Relaxed crystal structures

Zr3Nb6C8 (P-31m), relaxed in r2SCAN:
{"group": "P-31m", "cell": {"a": 5.571, "c": 7.914}, "sites": [["Zr", "1a", 0, 0, 0], ["Zr", "2c", "1/3", "2/3", 0], ["Nb", "6k", 0.6415, 0, 0.3342], ["C", "6k", 0.3325, 0, 0.1795], ["C", "2d", "1/3", "2/3", 0.5]]}
